Relaxed structures from a DFT study of these cases:
- an O vacancy with added NH near the interface of amorphous SiO2 on amorphous InGaZnO4 (model 2)
- an O vacancy near the interface of amorphous SiO2 on amorphous InGaZnO4 (model 2)

They can include metastable forms and reference structures, such as a clean host or a free molecule. Learned potentials proposed many of the starting structures, and made any amorphous part.

A periodic cell (Ga20HIn20NO149Si35Zn20, charge +2), relaxed in HSE06:
246
Lattice="11 0 0 0 11 0 0 0 26.7144" pbc="T T T"
In 8.332 5.709 0.008
O 3.534 9.104 0.126
In 10.988 9.086 0.067
Zn 9.011 1.194 0.197
O 6.952 1.441 0.159
O 7.214 3.93 0.535
Zn 10.734 3.549 0.564
O 6.722 6.883 0.742
Zn 5.847 0.095 0.843
O 6.803 9.45 0.922
O 9.737 10.61 1.012
Ga 2.541 10.566 1.091
Zn 2.671 7.618 1.2
O 9.791 7.935 1.375
Zn 2.381 2.607 1.685
O 3.958 6.312 1.719
O 4.232 0.07 1.778
O 9.533 2.465 1.763
O 1.484 9.212 1.821
O 1.024 4.125 1.975
O 9.041 5.393 2.045
O 1.645 0.908 2.161
Zn 10.716 6.586 2.313
In 8.502 9.284 2.268
Zn 10.581 0.794 2.393
In 7.895 3.476 2.559
In 5.728 6.69 2.582
O 3.469 3.374 3.036
O 1.476 6.87 2.978
In 2.828 5.305 3.17
O 6.606 2.096 3.427
Ga 4.527 10.313 3.444
O 7.429 7.696 3.465
Ga 1.634 8.63 3.637
O 8.882 10.857 3.575
In 0.073 3.638 3.72
O 6.752 5.114 3.656
Ga 8.48 6.056 3.772
O 3.527 8.808 3.798
O 6.295 10.237 3.864
Zn 4.79 2.426 4.01
O 0.11 1.682 4.22
Zn 1.875 0.865 4.258
O 9.169 4.1 4.331
Ga 7.35 0.71 4.397
O 4.409 6.273 4.437
O 10.032 6.77 4.426
O 3.825 0.667 4.494
O 0.89 10.035 4.617
Zn 10.072 0.177 5.133
O 1.484 4.658 5.091
Zn 6.824 8.702 5.135
Ga 5.723 5.176 5.313
Ga 3.683 7.705 5.497
O 1.762 7.811 5.596
O 8.563 1.396 5.708
O 4.569 3.669 5.668
Ga 2.718 3.645 6.127
In 0.21 6.343 6.081
O 4.994 8.977 6.105
O 6.596 6.705 6.156
O 8.204 9.598 6.179
O 6.083 1.014 6.289
O 2.251 1.854 6.258
In 9.039 3.316 6.286
O 7.069 4.192 6.432
In 4.282 0.034 6.461
Ga 1.037 9.503 6.452
O 10.931 10.992 6.92
Zn 5.943 2.79 7.127
O 9.502 5.303 7.08
O 3.919 6.62 7.072
Zn 7.788 0.351 7.229
Ga 7.709 5.789 7.324
O 2.629 9.992 7.25
Ga 0.827 1.502 7.433
O 10.811 8.367 7.472
O 10.656 2.928 7.578
Zn 5.514 7.662 7.568
Ga 9.002 8.849 7.609
O 2.717 4.082 7.905
O 0.954 6.096 8.131
Ga 2.832 5.925 8.347
O 8.163 7.394 8.351
O 7.703 1.955 8.499
O 4.489 0.509 8.644
Zn 10.971 4.502 8.716
Zn 3.361 2.45 8.883
O 8.277 10.095 8.855
O 5.25 3.103 9.017
O 1.708 1.405 9.065
O 6.994 5.349 9.059
In 3.502 9.69 9.087
Ga 0.547 7.805 9.22
O 5.262 8.475 9.263
O 2.469 7.749 9.397
In 6.089 1.285 9.769
Ga 8.58 6.207 9.835
Ga 8.739 2.652 9.88
Ga 5.528 4.705 9.95
O 3.854 5.622 9.966
Zn 9.754 10.65 10.047
O 9.318 4.423 10.13
O 0.372 9.562 10.084
O 10.146 1.551 10.213
O 10.229 7.057 10.263
In 6.997 8.968 10.298
Ga 0.898 2.165 10.519
O 0.919 4.053 10.634
O 3.154 2.829 10.883
Ga 3.646 7.386 10.94
O 3.241 9.572 11.144
O 7.505 2.124 11.204
O 7.746 7.166 11.195
O 6.011 10.702 11.219
Ga 2.66 4.607 11.498
H 3.703 2.473 11.586
O 8.656 9.773 11.554
In 1.381 10.215 11.736
Zn 10.46 4.743 11.845
N 5.758 4.751 11.848
O 2.491 6.459 12.047
O 1.144 1.236 12.102
O 5.097 7.887 12.062
In 9.559 7.982 12.248
O 4.472 4.462 12.46
In 7.54 0.368 12.564
Zn 6.952 3.432 12.686
In 4.536 9.761 12.791
O 10.454 6.282 12.938
In 6.627 6.465 12.871
O 2.067 4.154 13.248
O 0.508 8.903 13.243
O 10.195 3.492 13.514
Zn 1.174 6.714 13.48
O 6.289 1.901 13.585
O 8.001 4.817 13.636
O 2.611 10.257 13.68
O 9.075 0.642 13.802
In 0.943 2.441 13.766
O 8.059 7.744 13.839
O 5.842 10.534 14.137
In 3.609 5.104 14.287
O 5.338 6.332 14.545
Si 1.273 9.769 14.45
Si 9.138 4.149 14.592
O 0.304 0.005 14.85
Si 5.778 1.021 14.838
O 2.279 6.521 15.123
Si 9.67 10.971 15.108
O 4.288 1.474 15.272
O 8.329 3.032 15.439
Si 8.201 8.165 15.401
O 9.103 9.495 15.389
O 1.849 2.527 15.507
O 9.929 4.98 15.761
O 4.1 8.283 15.783
O 1.52 8.91 15.771
Si 5.384 7.298 15.864
O 6.672 8.235 15.958
O 6.76 1.089 16.118
Si 3.286 2.405 16.122
O 4.018 3.964 16.136
Si 2.596 7.769 16.135
O 9.393 0.845 16.43
O 8.925 7.187 16.432
Si 8.14 1.855 16.517
Si 9.459 5.823 17.081
O 5.189 6.221 17.057
Si 4.758 4.72 17.455
O 3.133 1.933 17.626
O 2.534 7.472 17.691
O 6.014 3.837 17.854
O 8.299 5.057 17.901
O 8.121 2.417 18.022
O 10.6 6.193 18.159
O 0.756 0.759 18.397
Si 7.494 3.811 18.529
O 3.695 4.769 18.636
Si 2.019 1.745 18.778
O 1.407 3.16 19.246
Si 2.595 7.886 19.258
O 9.881 9.76 19.256
O 3.031 9.415 19.495
Si 10.87 0.031 19.563
Si 10.874 6.542 19.731
O 1.15 7.516 19.841
O 2.922 1.051 19.927
O 3.675 6.988 20.023
O 7.435 3.853 20.131
Si 3.827 5.398 20.137
O 9.947 1.12 20.346
O 9.698 7.415 20.436
O 0.14 5.126 20.489
Si 2.582 10.591 20.524
Si 1.27 3.97 20.642
Si 9.303 8.979 20.604
O 0.986 10.496 20.616
O 5.29 5.183 20.694
O 2.675 4.695 21.007
O 7.715 9.042 20.964
Si 6.54 4.439 21.352
Si 9.411 0.581 21.786
O 0.993 2.857 21.776
O 9.837 9.971 21.83
O 7.793 0.531 21.889
O 3.204 10.507 21.981
O 7.365 5.509 22.199
Si 7.258 10.011 22.212
O 5.933 3.252 22.258
O 5.666 9.894 22.295
O 10.046 1.514 22.935
Si 4.426 10.629 23.001
Si 0.458 2.275 23.17
O 4.889 1.123 23.374
O 9.614 4.999 23.381
O 8.839 7.412 23.377
Si 8.26 5.896 23.479
Si 5.328 2.645 23.601
O 7.837 9.725 23.712
O 1.384 1.24 24.028
O 3.974 3.388 24.165
O 0.462 3.498 24.214
O 0.933 6.028 24.28
Si 8.871 8.672 24.387
O 3.934 9.937 24.366
Si 10.771 4.916 24.472
O 6.459 2.818 24.761
O 3.208 7.385 24.803
O 7.513 5.633 24.858
O 10.29 9.206 24.867
Si 2.051 6.406 25.383
Si 4.011 8.683 25.359
O 5.585 8.319 25.477
Si 1.203 1.305 25.643
Si 3.464 3.556 25.682
O 8.173 8.159 25.798
O 2.767 4.994 25.895
O 10.207 4.938 26.019
O 10.787 1.863 26.19
O 2.375 2.405 26.24
O 1.521 10.853 26.274
Si 6.338 2.893 26.369
Si 6.753 8.227 26.55
O 1.303 7.174 26.596
O 4.74 3.191 26.663

A periodic cell (Ga20HIn20NO149Si35Zn20, charge +2), relaxed in HSE06:
246
Lattice="11 0 0 0 11 0 0 0 26.7144" pbc="T T T"
In 8.336 5.719 0.001
O 3.532 9.089 0.138
In 10.975 9.094 0.065
Zn 9.023 1.206 0.197
O 6.957 1.457 0.174
Zn 10.759 3.556 0.543
O 7.213 3.944 0.55
O 6.721 6.885 0.745
Zn 5.851 0.105 0.852
O 6.8 9.457 0.906
O 9.728 10.619 1.014
Ga 2.539 10.554 1.093
Zn 2.672 7.598 1.202
O 9.775 7.95 1.374
Zn 2.409 2.573 1.684
O 3.962 6.282 1.717
O 4.229 0.071 1.78
O 9.57 2.477 1.773
O 1.471 9.205 1.819
O 1.07 4.109 1.947
O 9.065 5.396 2.028
O 1.641 0.891 2.172
Zn 10.722 6.608 2.295
In 8.482 9.302 2.27
Zn 10.571 0.776 2.418
In 7.909 3.464 2.553
In 5.731 6.667 2.582
O 1.483 6.855 2.969
O 3.449 3.322 3.094
In 2.832 5.274 3.156
Ga 4.549 10.281 3.434
O 6.641 2.088 3.455
O 7.432 7.677 3.455
O 6.779 5.097 3.65
Ga 1.648 8.619 3.626
O 8.898 10.855 3.59
In 0.093 3.601 3.666
Ga 8.502 6.057 3.747
O 3.547 8.765 3.751
O 6.333 10.22 3.796
Zn 4.817 2.38 4.018
Zn 1.89 0.838 4.262
O 0.117 1.667 4.251
O 9.206 4.099 4.295
O 4.427 6.22 4.445
O 10.04 6.789 4.415
O 3.847 0.617 4.509
Ga 7.346 0.692 4.456
O 0.935 10.013 4.643
O 1.5 4.64 5.072
Zn 6.87 8.702 5.102
Zn 10.085 0.107 5.154
Ga 5.769 5.127 5.311
Ga 3.711 7.67 5.465
O 1.796 7.785 5.574
O 4.613 3.631 5.675
O 8.608 1.343 5.761
Ga 2.746 3.585 6.048
In 0.261 6.368 6.042
O 5.036 8.939 6.006
O 6.144 0.944 6.21
In 9.096 3.277 6.21
O 6.612 6.642 6.188
O 8.264 9.552 6.154
O 2.264 1.806 6.251
O 7.15 4.151 6.42
Ga 1.107 9.481 6.486
In 4.332 10.962 6.469
O 10.975 10.948 6.934
O 9.616 5.29 7.027
Zn 6.047 2.718 7.15
O 3.902 6.673 7.106
Zn 7.796 0.327 7.293
Ga 7.79 5.753 7.312
O 2.703 9.886 7.317
Ga 0.829 1.482 7.416
Zn 5.541 7.686 7.52
O 10.889 8.328 7.493
O 10.655 2.896 7.56
Ga 9.069 8.807 7.584
O 2.664 4 7.839
Ga 2.902 5.767 8.304
O 1.073 6.145 8.265
O 8.271 7.324 8.323
O 4.49 0.599 8.547
O 7.573 1.946 8.538
Zn 10.928 4.559 8.54
Zn 3.347 2.359 8.769
O 8.335 10.047 8.811
O 5.189 3.229 8.923
O 1.654 1.417 9.083
O 7.18 5.224 9.07
O 5.4 8.688 9.091
In 3.577 9.724 9.207
Ga 0.611 7.834 9.306
Ga 8.649 2.719 9.848
In 5.879 1.452 9.927
Ga 5.588 4.775 9.866
O 3.944 5.711 9.86
Ga 8.666 6.204 9.854
O 2.45 7.986 9.902
O 9.525 4.404 10.089
O 0.325 9.593 10.108
Zn 9.707 10.627 10.065
O 9.995 1.532 10.18
O 10.272 7.072 10.316
In 7.025 9.03 10.277
Ga 0.702 2.047 10.502
O 1.231 3.808 10.845
O 3.772 2.153 10.929
H 3.415 1.258 11.137
Ga 3.537 7.052 11.145
O 3.31 10.495 11.109
O 7.461 2.238 11.215
O 7.73 7.178 11.153
O 6.068 10.747 11.204
O 8.637 9.785 11.582
Ga 2.912 3.622 11.727
In 1.387 10.187 11.732
N 5.759 4.785 11.762
Zn 10.712 4.73 11.852
O 4.981 7.969 11.943
O 1.037 1.21 12.118
O 4.45 4.537 12.33
In 9.529 7.977 12.253
In 7.528 0.441 12.558
O 2.573 6.453 12.554
Zn 6.914 3.488 12.709
In 4.499 9.862 12.702
In 6.596 6.499 12.829
O 10.436 6.26 12.927
O 0.411 8.896 13.275
O 2.328 3.674 13.429
O 10.249 3.547 13.541
O 6.249 1.943 13.568
O 7.986 4.857 13.61
Zn 1.035 6.861 13.652
O 2.537 10.179 13.67
O 9.077 0.717 13.78
O 8.017 7.744 13.821
In 0.815 2.251 13.914
O 5.754 10.587 14.124
In 3.461 5.274 14.162
O 5.27 6.371 14.464
Si 1.203 9.755 14.47
Si 9.137 4.206 14.566
O 0.246 0.017 14.85
Si 5.689 1.079 14.814
Si 9.599 0.004 15.099
O 4.199 1.544 15.237
O 2.112 6.477 15.291
O 8.999 9.54 15.332
O 8.333 3.067 15.397
Si 8.12 8.194 15.381
O 1.676 2.404 15.687
O 9.876 5.063 15.749
O 3.99 8.273 15.731
Si 5.295 7.318 15.803
O 1.423 8.913 15.803
O 6.582 8.26 15.901
O 6.692 1.16 16.082
Si 3.191 2.456 16.122
O 3.884 4.023 16.107
Si 2.508 7.776 16.192
O 9.316 0.868 16.42
O 8.864 7.263 16.439
Si 8.08 1.908 16.483
O 5.117 6.242 16.99
Si 9.397 5.887 17.077
Si 4.661 4.749 17.407
O 3.172 1.992 17.652
O 5.938 3.884 17.806
O 2.525 7.568 17.757
O 8.224 5.119 17.873
O 8.06 2.48 17.981
O 10.541 6.246 18.158
O 0.766 0.781 18.411
Si 7.413 3.866 18.488
O 3.654 4.842 18.637
Si 2.03 1.782 18.775
O 1.385 3.187 19.237
Si 2.567 7.937 19.328
O 9.897 9.787 19.266
Si 10.867 0.076 19.578
O 3.005 9.461 19.58
Si 10.837 6.572 19.733
O 2.92 1.103 19.945
O 1.112 7.545 19.872
O 7.371 3.89 20.092
Si 3.79 5.433 20.149
O 3.643 7.027 20.083
O 9.908 1.149 20.344
O 9.66 7.443 20.44
O 0.102 5.146 20.472
Si 1.236 3.993 20.631
Si 9.287 9.012 20.601
Si 2.564 10.663 20.575
O 5.242 5.2 20.729
O 0.967 10.581 20.669
O 2.634 4.722 21.008
O 7.694 9.082 20.95
Si 6.51 4.456 21.346
Si 9.388 0.608 21.789
O 0.962 2.878 21.768
O 9.812 9.997 21.836
O 7.771 0.557 21.911
O 3.184 10.594 22.034
O 7.358 5.513 22.189
Si 7.238 10.032 22.213
O 5.938 3.256 22.261
O 5.644 9.912 22.297
O 10.033 1.531 22.941
Si 4.425 10.655 23.032
Si 0.449 2.287 23.165
O 4.923 1.131 23.431
O 9.61 5.002 23.372
O 8.834 7.415 23.372
Si 8.254 5.898 23.47
Si 5.344 2.663 23.614
O 7.816 9.722 23.71
O 1.379 1.249 24.02
O 3.985 3.403 24.17
O 0.464 3.507 24.214
O 0.926 6.039 24.275
Si 8.859 8.676 24.38
O 3.935 9.945 24.389
Si 10.767 4.923 24.463
O 6.472 2.85 24.776
O 3.197 7.39 24.805
O 7.513 5.633 24.853
O 10.275 9.217 24.865
Si 2.041 6.408 25.381
Si 4.007 8.68 25.366
O 5.577 8.303 25.477
Si 1.207 1.304 25.636
Si 3.465 3.562 25.684
O 8.167 8.152 25.793
O 2.756 4.995 25.894
O 10.205 4.942 26.011
O 10.792 1.865 26.184
O 2.383 2.399 26.237
O 1.522 10.853 26.272
Si 6.34 2.907 26.382
Si 6.749 8.225 26.546
O 1.294 7.171 26.6
O 4.738 3.201 26.675

A periodic cell (Ga20HIn20NO149Si35Zn20, charge +1, net moment 1 μB), relaxed in HSE06:
246
Lattice="11 0 0 0 11 0 0 0 26.7144" pbc="T T T"
In 8.347 5.736 0.064
In 0 9.042 0.053
O 3.492 9.086 0.051
Zn 9.022 1.157 0.209
O 6.965 1.432 0.156
Zn 10.713 3.526 0.617
O 7.217 3.929 0.561
O 6.663 6.885 0.712
Zn 5.875 0.117 0.917
O 6.803 9.449 0.902
O 9.753 10.554 0.978
Ga 2.546 10.525 1.091
Zn 2.693 7.58 1.196
O 9.777 7.851 1.314
Zn 2.354 2.57 1.728
O 3.972 6.28 1.737
O 9.521 2.401 1.767
O 1.497 9.161 1.817
O 4.239 10.996 1.793
O 1.004 4.069 2.026
O 9.065 5.345 2.057
O 1.65 0.853 2.154
In 8.51 9.234 2.238
Zn 10.729 6.566 2.336
Zn 10.572 0.741 2.422
In 7.908 3.432 2.587
In 5.744 6.666 2.6
O 3.508 3.337 3.009
O 1.502 6.83 2.971
In 2.859 5.266 3.205
O 6.623 2.022 3.4
O 7.478 7.646 3.437
Ga 4.575 10.255 3.473
O 8.947 10.798 3.531
O 6.771 5.08 3.644
Ga 1.693 8.581 3.642
In 0.095 3.598 3.814
Ga 8.509 5.994 3.795
O 3.58 8.74 3.76
O 6.367 10.187 3.797
Zn 4.819 2.389 4.027
O 0.176 1.626 4.233
Zn 1.935 0.81 4.257
Ga 7.388 0.656 4.404
O 9.171 4.058 4.365
O 10.077 6.725 4.411
O 3.88 0.608 4.519
O 4.445 6.24 4.47
O 0.967 9.985 4.637
Zn 10.109 0.081 5.136
O 1.554 4.641 5.091
Zn 6.912 8.679 5.118
Ga 5.766 5.133 5.327
Ga 3.752 7.679 5.526
O 8.639 1.33 5.637
O 4.602 3.639 5.617
O 1.841 7.761 5.584
O 5.055 8.978 6.022
Ga 2.792 3.614 6.126
In 0.288 6.348 6.071
O 6.671 6.732 6.125
O 8.329 9.576 6.116
O 6.186 0.953 6.27
O 2.366 1.808 6.284
In 9.02 3.233 6.358
O 7.079 4.233 6.41
In 4.345 0.025 6.526
Ga 1.142 9.484 6.482
O 0.014 10.965 6.922
O 9.583 5.318 7.046
Zn 6.163 2.691 7.236
O 4.002 6.66 7.167
Zn 7.88 0.398 7.277
Ga 7.789 5.82 7.29
O 2.734 9.862 7.314
Ga 0.88 1.505 7.389
O 10.858 3.018 7.356
Zn 5.622 7.732 7.528
O 10.923 8.329 7.458
Ga 9.12 8.864 7.565
O 2.815 4.079 7.893
O 8.08 2.291 8.145
O 1.056 6.095 8.195
O 8.297 7.413 8.325
Ga 2.934 5.885 8.422
Zn 10.863 4.561 8.521
O 4.462 0.573 8.611
Zn 3.355 2.416 8.812
O 8.456 10.152 8.791
O 5.41 3.067 8.975
O 7.154 5.365 9.026
O 1.635 1.459 9.066
O 5.49 8.72 9.102
Ga 0.668 7.797 9.245
In 3.604 9.659 9.204
O 2.606 7.669 9.627
Ga 8.659 2.723 9.815
Ga 5.668 4.657 9.842
Ga 8.69 6.261 9.838
O 0.555 9.555 10.038
Zn 9.949 10.646 9.982
O 9.515 4.449 10.106
O 3.901 5.433 10.068
O 10.036 1.58 10.246
O 10.34 7.082 10.294
In 7.131 9.093 10.256
In 5.358 1.351 10.389
Ga 0.81 2.033 10.566
O 3.639 2.469 10.813
O 7.41 2.184 11.108
O 1.187 3.767 11.119
O 3.498 10.474 11.094
O 7.862 7.268 11.18
Ga 3.53 7.075 11.266
O 6.185 10.675 11.349
Ga 3.044 4.058 11.458
O 8.835 9.841 11.527
N 6.117 4.818 11.658
In 1.569 10.058 11.779
Zn 10.677 4.789 11.869
O 5.139 7.825 11.943
O 0.946 1.037 12.104
In 9.637 8.022 12.28
In 7.813 0.503 12.395
O 2.784 5.683 12.403
O 2.571 8.249 12.397
Zn 6.802 3.422 12.779
In 6.659 6.529 12.804
In 4.386 9.631 12.803
O 10.666 6.358 12.924
O 4.176 3.664 13.098
Zn 1.355 7.045 13.348
H 4.087 2.752 13.392
O 0.261 9.152 13.417
O 6.4 1.72 13.56
O 10.204 3.544 13.598
O 7.943 4.824 13.708
O 9.271 0.748 13.841
In 0.442 1.933 13.837
O 8.1 7.718 13.853
O 2.493 10.474 13.858
In 3.545 5.201 14.319
O 5.556 10.416 14.275
O 5.301 6.376 14.492
Si 9.083 4.156 14.636
Si 1.2 9.866 14.559
O 2.014 2.949 14.731
Si 5.699 0.919 14.802
O 0.274 0.116 15.159
O 4.269 1.623 15.16
O 2.191 6.522 15.172
Si 9.604 10.991 15.221
Si 8.164 8.155 15.408
O 8.973 9.547 15.389
O 8.275 3.002 15.451
Si 3.128 2.545 15.809
O 9.844 4.974 15.83
Si 5.327 7.3 15.841
O 4.034 8.271 15.817
O 1.454 8.921 15.834
O 6.638 8.198 15.96
O 6.635 1.077 16.126
O 3.89 4.025 16.16
Si 2.525 7.771 16.173
O 9.226 0.833 16.523
Si 7.989 1.863 16.546
O 8.93 7.244 16.474
O 5.124 6.215 17.032
O 2.504 1.965 17.141
Si 9.383 5.846 17.121
Si 4.663 4.735 17.459
O 2.475 7.45 17.731
O 5.912 3.847 17.869
O 8.179 5.113 17.916
O 8.002 2.452 18.039
O 10.524 6.159 18.215
O 0.498 0.75 18.329
Si 7.391 3.852 18.541
Si 1.782 1.737 18.555
O 3.625 4.767 18.663
O 1.287 3.13 19.197
Si 2.53 7.852 19.298
O 9.837 9.7 19.3
O 2.88 1.013 19.5
O 2.984 9.376 19.526
Si 10.759 0.022 19.578
Si 10.816 6.5 19.781
O 1.082 7.49 19.883
O 7.359 3.88 20.143
O 3.592 6.947 20.084
Si 3.753 5.356 20.178
O 9.825 1.088 20.369
Si 2.572 10.686 20.384
O 0.084 5.075 20.521
O 9.645 7.367 20.498
Si 1.195 3.895 20.627
O 0.979 10.615 20.576
Si 9.263 8.933 20.654
O 5.203 5.145 20.77
O 2.603 4.605 21.005
O 7.675 9.007 20.996
Si 6.475 4.406 21.397
O 0.938 2.753 21.737
Si 9.349 0.545 21.825
O 3.271 10.821 21.808
O 7.734 0.491 21.925
O 9.821 9.945 21.851
Si 7.197 9.971 22.237
O 5.903 3.171 22.263
O 7.3 5.458 22.262
O 5.605 9.853 22.273
O 10.002 1.475 22.962
Si 4.38 10.643 22.953
Si 0.428 2.223 23.17
O 9.59 4.98 23.396
O 8.789 7.385 23.37
O 4.944 1.05 23.501
Si 8.231 5.864 23.517
Si 5.34 2.599 23.645
O 7.798 9.691 23.722
O 1.359 1.2 24.029
O 3.973 3.336 24.175
O 0.45 3.473 24.172
O 3.768 9.824 24.193
O 0.925 5.985 24.284
Si 8.843 8.639 24.391
Si 10.755 4.879 24.483
O 6.481 2.839 24.776
O 3.229 7.302 24.785
O 10.273 9.152 24.849
O 7.518 5.617 24.912
Si 3.97 8.66 25.29
Si 2.054 6.354 25.38
O 5.566 8.393 25.425
Si 1.192 1.274 25.653
Si 3.465 3.507 25.698
O 8.139 8.141 25.793
O 2.758 4.941 25.898
O 10.201 4.894 26.027
O 10.783 1.855 26.184
O 2.378 2.357 26.237
O 1.505 10.82 26.273
Si 6.356 2.892 26.391
Si 6.71 8.235 26.529
O 1.32 7.142 26.584
O 4.749 3.159 26.667

A periodic cell (Ga20HIn20NO149Si35Zn20, charge +1, net moment 1 μB), relaxed in HSE06:
246
Lattice="11 0 0 0 11 0 0 0 26.7144" pbc="T T T"
In 8.33 5.702 0.01
O 3.538 9.098 0.142
In 10.98 9.092 0.085
Zn 9.009 1.194 0.204
O 6.941 1.435 0.165
O 7.211 3.923 0.531
Zn 10.736 3.546 0.576
O 6.717 6.877 0.734
Zn 5.852 0.093 0.887
O 6.815 9.452 0.904
O 9.731 10.614 1.015
Ga 2.536 10.564 1.112
Zn 2.675 7.608 1.217
O 9.779 7.946 1.386
O 9.529 2.453 1.744
Zn 2.388 2.582 1.707
O 3.973 6.288 1.693
O 4.225 0.079 1.794
O 1.465 9.212 1.819
O 1.044 4.109 1.971
O 9.062 5.386 2.02
O 1.635 0.897 2.179
Zn 10.727 6.602 2.308
In 8.49 9.304 2.287
Zn 10.56 0.795 2.432
In 7.906 3.46 2.564
In 5.737 6.676 2.579
O 1.502 6.864 2.949
O 3.488 3.352 3.041
In 2.855 5.29 3.158
O 7.45 7.68 3.45
O 6.631 2.089 3.456
Ga 4.553 10.299 3.456
O 6.784 5.102 3.636
Ga 1.643 8.629 3.634
O 8.908 10.871 3.589
In 0.128 3.647 3.742
Ga 8.508 6.047 3.75
O 3.547 8.78 3.72
O 6.346 10.231 3.772
Zn 4.807 2.404 4.032
O 0.119 1.692 4.24
Zn 1.892 0.871 4.293
O 9.204 4.095 4.296
O 4.45 6.248 4.402
O 10.067 6.761 4.397
O 3.849 0.637 4.525
Ga 7.346 0.702 4.47
O 0.935 10.042 4.632
O 1.534 4.678 5.086
Zn 6.882 8.708 5.104
Zn 10.093 0.129 5.162
Ga 5.766 5.152 5.307
Ga 3.72 7.698 5.432
O 1.803 7.815 5.542
O 4.606 3.663 5.664
O 8.62 1.361 5.755
O 5.042 8.971 5.967
Ga 2.763 3.66 6.138
In 0.265 6.391 6.071
O 8.282 9.569 6.14
O 6.168 0.948 6.203
In 9.089 3.29 6.237
O 6.625 6.672 6.156
O 2.257 1.88 6.251
O 7.139 4.168 6.384
Ga 1.117 9.512 6.478
In 4.348 10.983 6.489
O -0.001 10.983 6.929
O 9.602 5.29 7.014
O 3.931 6.662 7.013
Zn 6.059 2.728 7.125
Zn 7.844 0.328 7.306
Ga 7.791 5.771 7.288
O 2.71 9.918 7.308
Ga 0.852 1.511 7.436
O 10.887 8.345 7.442
Zn 5.528 7.704 7.502
O 10.668 2.917 7.561
Ga 9.063 8.819 7.589
O 2.727 4.105 7.914
O 1.041 6.123 8.166
Ga 2.925 5.951 8.344
O 8.269 7.331 8.301
O 4.477 0.641 8.536
O 7.634 1.96 8.508
Zn 10.945 4.55 8.579
Zn 3.368 2.445 8.844
O 8.356 10.04 8.823
O 5.261 3.198 8.902
O 7.232 5.206 9.023
O 5.414 8.754 9.032
O 1.682 1.467 9.09
Ga 0.64 7.833 9.238
In 3.572 9.761 9.222
O 2.542 7.792 9.571
Ga 5.649 4.746 9.84
O 4.141 5.811 9.768
Ga 8.704 6.189 9.815
In 5.957 1.409 9.855
Ga 8.679 2.691 9.867
O 9.519 4.385 10.12
O 0.422 9.564 10.077
Zn 9.745 10.545 10.1
O 9.999 1.469 10.153
O 10.31 7.067 10.246
In 6.983 8.966 10.336
Ga 0.698 1.967 10.538
O 3.723 2.492 10.944
O 1.063 3.767 10.912
Ga 3.656 7.094 11.131
O 3.38 10.566 11.11
O 6.122 10.761 11.111
O 7.482 2.224 11.23
O 7.836 7.129 11.158
H 3.442 1.631 11.306
O 8.653 9.723 11.597
Ga 2.724 3.873 11.726
N 5.963 4.771 11.708
In 1.485 10.046 11.766
Zn 10.569 4.654 11.943
O 5.254 7.958 11.853
O 0.989 1.1 12.123
O 3.158 5.596 12.233
In 9.603 7.934 12.252
O 2.648 8.194 12.319
In 7.482 0.377 12.531
Zn 6.866 3.417 12.749
O 10.745 6.303 12.84
In 6.627 6.481 12.79
In 4.282 9.648 12.794
Zn 1.379 7.086 13.285
O 0.281 9.032 13.344
O 2.596 3.398 13.483
O 6.184 1.878 13.581
O 10.325 3.434 13.626
O 8.076 4.727 13.611
O 8.111 7.593 13.832
O 2.425 10.439 13.828
O 8.912 0.62 13.887
In 0.922 2.096 13.927
O 5.631 10.508 14.081
In 3.453 5.081 14.31
O 5.238 6.259 14.43
Si 1.112 9.84 14.523
Si 9.165 4.056 14.62
Si 5.607 0.982 14.792
O 0.141 0.062 14.995
O 2.162 6.512 15.102
Si 9.498 10.923 15.178
O 4.142 1.476 15.273
Si 8.144 8.069 15.381
O 9.018 9.411 15.397
O 8.319 2.963 15.473
Si 5.28 7.251 15.742
O 4.007 8.253 15.658
O 1.644 2.436 15.754
O 9.885 4.948 15.791
O 6.579 8.169 15.818
O 1.409 8.904 15.793
O 6.591 1.076 16.083
Si 2.508 7.77 16.093
Si 3.164 2.387 16.165
O 3.883 3.961 16.165
O 9.17 0.716 16.534
Si 7.976 1.795 16.529
O 8.789 7.125 16.491
O 5.08 6.21 16.962
Si 9.403 5.777 17.102
Si 4.659 4.728 17.439
O 3.175 1.94 17.699
O 2.535 7.494 17.659
O 5.936 3.883 17.842
O 8.284 4.984 17.948
O 7.941 2.354 18.037
O 10.55 6.19 18.162
O 0.755 0.775 18.427
Si 7.399 3.78 18.536
O 3.65 4.818 18.663
Si 2.022 1.76 18.811
Si 2.568 7.91 19.224
O 1.404 3.179 19.267
O 9.868 9.775 19.269
O 2.988 9.445 19.465
Si 10.858 0.045 19.579
Si 10.847 6.55 19.723
O 1.123 7.527 19.799
O 2.892 1.068 19.99
O 3.644 7.034 20.024
O 7.34 3.824 20.138
Si 3.796 5.445 20.159
O 9.931 1.131 20.364
O 9.684 7.429 20.444
O 0.121 5.144 20.495
Si 2.557 10.59 20.538
Si 9.29 8.992 20.612
O 0.962 10.496 20.641
Si 1.255 3.993 20.657
O 5.254 5.238 20.736
O 2.648 4.738 21.033
O 7.702 9.057 20.974
Si 6.492 4.449 21.367
Si 9.402 0.591 21.805
O 0.98 2.874 21.788
O 9.821 9.979 21.845
O 7.784 0.541 21.919
O 3.195 10.451 21.985
O 7.37 5.491 22.196
Si 7.254 10.017 22.232
O 5.877 3.27 22.273
O 5.663 9.896 22.319
O 10.046 1.522 22.952
Si 4.407 10.618 23.011
Si 0.46 2.281 23.183
O 4.844 1.126 23.359
O 9.624 4.996 23.379
O 8.833 7.404 23.372
Si 8.263 5.883 23.477
Si 5.29 2.642 23.612
O 7.839 9.718 23.725
O 1.387 1.242 24.032
O 3.945 3.387 24.181
O 0.476 3.505 24.224
O 0.933 6.037 24.284
Si 8.875 8.659 24.391
O 3.925 9.937 24.382
Si 10.776 4.919 24.479
O 6.429 2.798 24.765
O 3.207 7.385 24.813
O 7.518 5.612 24.854
O 10.293 9.189 24.872
Si 2.046 6.411 25.394
Si 4.01 8.681 25.376
O 5.585 8.317 25.474
Si 1.202 1.302 25.651
Si 3.449 3.558 25.703
O 8.173 8.134 25.793
O 2.753 4.996 25.907
O 10.209 4.935 26.02
O 10.782 1.862 26.179
O 2.369 2.402 26.252
O 1.526 10.852 26.281
Si 6.327 2.885 26.377
Si 6.755 8.223 26.547
O 1.299 7.179 26.603
O 4.732 3.197 26.674
